Relaxed structures from a DFT study of SiH4 adsorbed on diamond(100)-(2×1), with one H on each dimer atom

They can include metastable forms and reference structures, such as a clean host or a free molecule. Learned potentials proposed many of the starting structures, and made any amorphous part.

A slab (C128H36Si), relaxed in r2SCAN+rVV10 with the first 64 atoms held:
165
Lattice="10.0616 0 0 0 10.0616 0 0 0 25" pbc="T T F"
H 0 0.053 5.001
H 2.515 0.054 5
H 5.031 0.055 5
H 7.546 0.054 5
H 0 2.539 5.028
H 2.516 2.54 5.028
H 5.031 2.541 5.029
H 7.546 2.54 5.028
H 0 5.085 5
H 2.516 5.085 5
H 5.031 5.085 5.001
H 7.546 5.085 5
H 0 7.57 5.028
H 2.517 7.57 5.029
H 5.031 7.57 5.028
H 7.545 7.57 5.029
C 0 0.473 6.012
C 2.515 0.473 6.011
C 5.031 0.474 6.012
C 7.546 0.473 6.011
C 0 2.096 6.029
C 2.515 2.097 6.029
C 5.031 2.097 6.03
C 7.546 2.097 6.029
C 0 5.504 6.012
C 2.515 5.504 6.012
C 5.031 5.504 6.012
C 7.546 5.504 6.012
C 0 7.127 6.03
C 2.516 7.127 6.03
C 5.031 7.127 6.029
C 7.546 7.127 6.03
C 1.258 0.11 6.818
C 3.773 0.11 6.818
C 6.288 0.11 6.818
C 8.804 0.11 6.818
C 1.258 2.446 6.843
C 3.773 2.446 6.844
C 6.289 2.446 6.844
C 8.804 2.446 6.843
C 1.258 5.141 6.818
C 3.773 5.141 6.819
C 6.288 5.141 6.819
C 8.804 5.141 6.818
C 1.258 7.477 6.843
C 3.774 7.477 6.843
C 6.288 7.477 6.843
C 8.804 7.477 6.843
C 1.258 3.808 7.638
C 3.773 3.808 7.638
C 6.289 3.808 7.638
C 8.804 3.808 7.638
C 1.258 8.839 7.638
C 3.773 8.839 7.638
C 6.288 8.839 7.638
C 8.804 8.839 7.638
C 1.258 1.258 7.823
C 3.773 1.258 7.823
C 6.288 1.258 7.823
C 8.804 1.258 7.823
C 1.258 6.289 7.823
C 3.773 6.289 7.824
C 6.288 6.289 7.824
C 8.804 6.289 7.823
C 0 3.808 8.563
C 2.515 3.809 8.563
C 5.031 3.808 8.563
C 7.546 3.809 8.563
C 0 8.84 8.563
C 2.515 8.839 8.563
C 5.031 8.84 8.563
C 7.546 8.84 8.563
C 0 1.261 8.675
C 2.515 1.261 8.675
C 5.031 1.261 8.675
C 7.546 1.261 8.675
C 0 6.292 8.675
C 2.515 6.292 8.675
C 5.03 6.292 8.675
C 7.546 6.292 8.675
C 0 2.556 9.457
C 2.515 2.556 9.457
C 5.031 2.556 9.457
C 7.546 2.556 9.457
C 0 7.587 9.456
C 2.515 7.587 9.457
C 5.03 7.587 9.457
C 7.546 7.587 9.456
C 0 0.008 9.569
C 2.515 0.008 9.569
C 5.031 0.008 9.569
C 7.546 0.008 9.569
C 0 5.039 9.568
C 2.515 5.039 9.569
C 5.031 5.039 9.569
C 7.546 5.039 9.568
C 1.258 2.558 10.308
C 3.773 2.558 10.308
C 6.289 2.558 10.308
C 8.804 2.558 10.308
C 1.258 7.589 10.308
C 3.773 7.589 10.308
C 6.288 7.589 10.307
C 8.804 7.589 10.307
C 1.258 0.009 10.494
C 3.773 0.009 10.494
C 6.289 0.009 10.494
C 8.804 0.009 10.494
C 1.258 5.04 10.494
C 3.773 5.04 10.494
C 6.288 5.04 10.494
C 8.804 5.04 10.493
C 1.258 1.371 11.289
C 3.773 1.371 11.289
C 6.289 1.371 11.289
C 8.804 1.371 11.289
C 1.258 3.707 11.313
C 3.773 3.707 11.313
C 6.289 3.707 11.313
C 8.804 3.707 11.313
C 1.258 6.402 11.289
C 3.773 6.402 11.289
C 6.288 6.402 11.287
C 8.804 6.402 11.287
C 1.258 8.738 11.313
C 3.773 8.738 11.313
C 6.288 8.738 11.313
C 8.804 8.738 11.313
C 0 1.722 12.103
C 2.515 1.722 12.103
C 5.031 1.722 12.103
C 7.546 1.722 12.103
C 0 3.344 12.119
C 2.515 3.344 12.12
C 5.031 3.344 12.12
C 7.546 3.345 12.12
C -0.001 6.752 12.102
C 2.515 6.752 12.103
C 5.031 6.752 12.102
C 7.546 6.752 12.098
C 0 8.375 12.12
C 2.515 8.375 12.12
C 5.031 8.375 12.12
C 7.546 8.374 12.119
H 0 1.281 13.105
H 2.515 1.281 13.105
H 5.031 1.281 13.105
H 7.546 1.281 13.105
H -0.001 3.764 13.131
H 2.515 3.764 13.131
H 5.032 3.764 13.131
H 7.546 3.765 13.131
H 2.515 6.311 13.105
H 5.032 6.31 13.104
H 7.549 6.301 13.096
H 10.06 6.311 13.104
H 2.516 8.794 13.131
H 5.031 8.794 13.131
H 7.547 8.793 13.131
H 10.06 8.793 13.131
H 6.168 7.678 15.284
H 6.859 5.363 15.447
H 8.518 7.127 15.459
Si 7.15 6.748 15.89
H 7.057 6.82 17.367

A slab (C128H36Si), relaxed in r2SCAN+rVV10 with the first 64 atoms held:
165
Lattice="10.0616 0 0 0 10.0616 0 0 0 25" pbc="T T F"
H 0 0.053 5.001
H 2.515 0.054 5
H 5.031 0.055 5
H 7.546 0.054 5
H 0 2.539 5.028
H 2.516 2.54 5.028
H 5.031 2.541 5.029
H 7.546 2.54 5.028
H 0 5.085 5
H 2.516 5.085 5
H 5.031 5.085 5.001
H 7.546 5.085 5
H 0 7.57 5.028
H 2.517 7.57 5.029
H 5.031 7.57 5.028
H 7.545 7.57 5.029
C 0 0.473 6.012
C 2.515 0.473 6.011
C 5.031 0.474 6.012
C 7.546 0.473 6.011
C 0 2.096 6.029
C 2.515 2.097 6.029
C 5.031 2.097 6.03
C 7.546 2.097 6.029
C 0 5.504 6.012
C 2.515 5.504 6.012
C 5.031 5.504 6.012
C 7.546 5.504 6.012
C 0 7.127 6.03
C 2.516 7.127 6.03
C 5.031 7.127 6.029
C 7.546 7.127 6.03
C 1.258 0.11 6.818
C 3.773 0.11 6.818
C 6.288 0.11 6.818
C 8.804 0.11 6.818
C 1.258 2.446 6.843
C 3.773 2.446 6.844
C 6.289 2.446 6.844
C 8.804 2.446 6.843
C 1.258 5.141 6.818
C 3.773 5.141 6.819
C 6.288 5.141 6.819
C 8.804 5.141 6.818
C 1.258 7.477 6.843
C 3.774 7.477 6.843
C 6.288 7.477 6.843
C 8.804 7.477 6.843
C 1.258 3.808 7.638
C 3.773 3.808 7.638
C 6.289 3.808 7.638
C 8.804 3.808 7.638
C 1.258 8.839 7.638
C 3.773 8.839 7.638
C 6.288 8.839 7.638
C 8.804 8.839 7.638
C 1.258 1.258 7.823
C 3.773 1.258 7.823
C 6.288 1.258 7.823
C 8.804 1.258 7.823
C 1.258 6.289 7.823
C 3.773 6.289 7.824
C 6.288 6.289 7.824
C 8.804 6.289 7.823
C 0 3.809 8.563
C 2.515 3.809 8.563
C 5.031 3.809 8.563
C 7.546 3.809 8.563
C 0 8.839 8.563
C 2.515 8.839 8.563
C 5.031 8.839 8.563
C 7.546 8.839 8.563
C 0 1.261 8.675
C 2.515 1.261 8.675
C 5.03 1.261 8.675
C 7.546 1.261 8.674
C 0 6.292 8.675
C 2.515 6.292 8.675
C 5.031 6.292 8.675
C 7.546 6.292 8.675
C 0 2.556 9.456
C 2.515 2.556 9.457
C 5.031 2.556 9.456
C 7.546 2.556 9.456
C 0 7.587 9.457
C 2.515 7.587 9.457
C 5.031 7.587 9.457
C 7.546 7.587 9.457
C 0 0.008 9.568
C 2.515 0.009 9.569
C 5.031 0.008 9.568
C 7.546 0.008 9.568
C 0 5.039 9.569
C 2.515 5.039 9.569
C 5.031 5.039 9.569
C 7.546 5.039 9.569
C 1.258 2.558 10.308
C 3.773 2.558 10.308
C 6.288 2.559 10.307
C 8.804 2.559 10.307
C 1.258 7.589 10.308
C 3.773 7.589 10.309
C 6.288 7.589 10.308
C 8.804 7.589 10.308
C 1.258 0.009 10.494
C 3.773 0.009 10.494
C 6.288 0.009 10.493
C 8.804 0.009 10.493
C 1.258 5.04 10.494
C 3.773 5.04 10.494
C 6.289 5.04 10.494
C 8.804 5.04 10.494
C 1.258 1.371 11.289
C 3.773 1.371 11.289
C 6.288 1.371 11.287
C 8.804 1.371 11.287
C 1.258 3.707 11.313
C 3.773 3.707 11.313
C 6.288 3.707 11.313
C 8.804 3.707 11.313
C 1.258 6.402 11.289
C 3.773 6.402 11.29
C 6.289 6.402 11.289
C 8.804 6.402 11.289
C 1.258 8.738 11.313
C 3.773 8.738 11.313
C 6.289 8.738 11.313
C 8.804 8.738 11.313
C 0 1.721 12.102
C 2.515 1.722 12.102
C 5.031 1.721 12.102
C 7.546 1.722 12.098
C 0 3.344 12.12
C 2.515 3.344 12.12
C 5.031 3.344 12.12
C 7.546 3.343 12.119
C 0 6.753 12.103
C 2.515 6.753 12.103
C 5.031 6.753 12.103
C 7.546 6.753 12.103
C 0 8.376 12.119
C 2.515 8.376 12.12
C 5.031 8.376 12.12
C 7.546 8.376 12.119
H -0.001 1.28 13.104
H 2.515 1.28 13.105
H 5.033 1.28 13.104
H 7.543 1.276 13.098
H -0.001 3.763 13.131
H 2.515 3.764 13.131
H 5.032 3.763 13.131
H 7.546 3.76 13.131
H 0 6.312 13.105
H 2.515 6.312 13.105
H 5.031 6.312 13.105
H 7.546 6.312 13.105
H -0.001 8.796 13.131
H 2.515 8.795 13.131
H 5.032 8.796 13.131
H 7.546 8.795 13.131
H 8.951 10.033 15.227
H 6.602 0.499 15.438
H 8.252 2.27 15.526
Si 7.968 0.862 15.889
H 8.064 0.698 17.359

A slab (C128H36Si), relaxed in r2SCAN+rVV10 with the first 64 atoms held:
165
Lattice="10.0616 0 0 0 10.0616 0 0 0 25" pbc="T T F"
H 0 0.053 5.001
H 2.515 0.054 5
H 5.031 0.055 5
H 7.546 0.054 5
H 0 2.539 5.028
H 2.516 2.54 5.028
H 5.031 2.541 5.029
H 7.546 2.54 5.028
H 0 5.085 5
H 2.516 5.085 5
H 5.031 5.085 5.001
H 7.546 5.085 5
H 0 7.57 5.028
H 2.517 7.57 5.029
H 5.031 7.57 5.028
H 7.545 7.57 5.029
C 0 0.473 6.012
C 2.515 0.473 6.011
C 5.031 0.474 6.012
C 7.546 0.473 6.011
C 0 2.096 6.029
C 2.515 2.097 6.029
C 5.031 2.097 6.03
C 7.546 2.097 6.029
C 0 5.504 6.012
C 2.515 5.504 6.012
C 5.031 5.504 6.012
C 7.546 5.504 6.012
C 0 7.127 6.03
C 2.516 7.127 6.03
C 5.031 7.127 6.029
C 7.546 7.127 6.03
C 1.258 0.11 6.818
C 3.773 0.11 6.818
C 6.288 0.11 6.818
C 8.804 0.11 6.818
C 1.258 2.446 6.843
C 3.773 2.446 6.844
C 6.289 2.446 6.844
C 8.804 2.446 6.843
C 1.258 5.141 6.818
C 3.773 5.141 6.819
C 6.288 5.141 6.819
C 8.804 5.141 6.818
C 1.258 7.477 6.843
C 3.774 7.477 6.843
C 6.288 7.477 6.843
C 8.804 7.477 6.843
C 1.258 3.808 7.638
C 3.773 3.808 7.638
C 6.289 3.808 7.638
C 8.804 3.808 7.638
C 1.258 8.839 7.638
C 3.773 8.839 7.638
C 6.288 8.839 7.638
C 8.804 8.839 7.638
C 1.258 1.258 7.823
C 3.773 1.258 7.823
C 6.288 1.258 7.823
C 8.804 1.258 7.823
C 1.258 6.289 7.823
C 3.773 6.289 7.824
C 6.288 6.289 7.824
C 8.804 6.289 7.823
C 0 3.809 8.563
C 2.515 3.809 8.563
C 5.031 3.808 8.563
C 7.546 3.809 8.563
C 0 8.839 8.563
C 2.515 8.839 8.563
C 5.031 8.839 8.563
C 7.546 8.839 8.563
C 0 1.261 8.675
C 2.515 1.261 8.675
C 5.031 1.261 8.675
C 7.546 1.261 8.675
C 0 6.292 8.675
C 2.515 6.292 8.675
C 5.031 6.292 8.675
C 7.546 6.292 8.675
C 0 2.555 9.456
C 2.515 2.555 9.456
C 5.031 2.555 9.456
C 7.546 2.556 9.457
C 0 7.587 9.457
C 2.515 7.587 9.457
C 5.031 7.587 9.457
C 7.546 7.587 9.457
C 0 0.008 9.569
C 2.515 0.008 9.569
C 5.031 0.008 9.569
C 7.546 0.008 9.569
C 0 5.039 9.568
C 2.515 5.039 9.568
C 5.031 5.039 9.569
C 7.546 5.039 9.569
C 1.257 2.558 10.307
C 3.773 2.558 10.308
C 6.289 2.558 10.308
C 8.804 2.558 10.308
C 1.258 7.589 10.308
C 3.773 7.589 10.308
C 6.288 7.589 10.308
C 8.804 7.589 10.308
C 1.258 0.009 10.494
C 3.773 0.009 10.495
C 6.288 0.009 10.494
C 8.804 0.009 10.494
C 1.258 5.04 10.493
C 3.773 5.04 10.494
C 6.289 5.04 10.494
C 8.804 5.04 10.494
C 1.258 1.371 11.289
C 3.773 1.371 11.289
C 6.288 1.371 11.289
C 8.804 1.371 11.289
C 1.257 3.707 11.311
C 3.773 3.707 11.312
C 6.289 3.707 11.313
C 8.804 3.707 11.313
C 1.258 6.402 11.289
C 3.773 6.402 11.289
C 6.288 6.402 11.289
C 8.804 6.402 11.289
C 1.258 8.738 11.313
C 3.773 8.738 11.313
C 6.288 8.738 11.313
C 8.804 8.738 11.313
C 0 1.722 12.103
C 2.515 1.723 12.102
C 5.031 1.722 12.103
C 7.546 1.722 12.103
C 0 3.345 12.119
C 2.515 3.344 12.115
C 5.031 3.344 12.119
C 7.546 3.344 12.12
C 0 6.752 12.103
C 2.515 6.752 12.103
C 5.031 6.752 12.103
C 7.546 6.752 12.103
C 0 8.375 12.12
C 2.515 8.375 12.12
C 5.031 8.375 12.12
C 7.546 8.375 12.12
H 0.001 1.281 13.105
H 2.515 1.284 13.106
H 5.03 1.282 13.106
H 7.546 1.281 13.105
H 0.002 3.764 13.13
H 2.512 3.769 13.124
H 5.031 3.765 13.13
H 7.546 3.764 13.131
H 0.001 6.311 13.105
H 2.515 6.311 13.105
H 5.03 6.311 13.105
H 7.546 6.311 13.105
H 0 8.794 13.131
H 2.515 8.794 13.131
H 5.031 8.794 13.131
H 7.546 8.794 13.131
H 3.913 5.072 15.245
H 3.457 2.705 15.465
H 1.639 4.304 15.535
Si 3.054 4.061 15.906
H 3.205 4.171 17.377
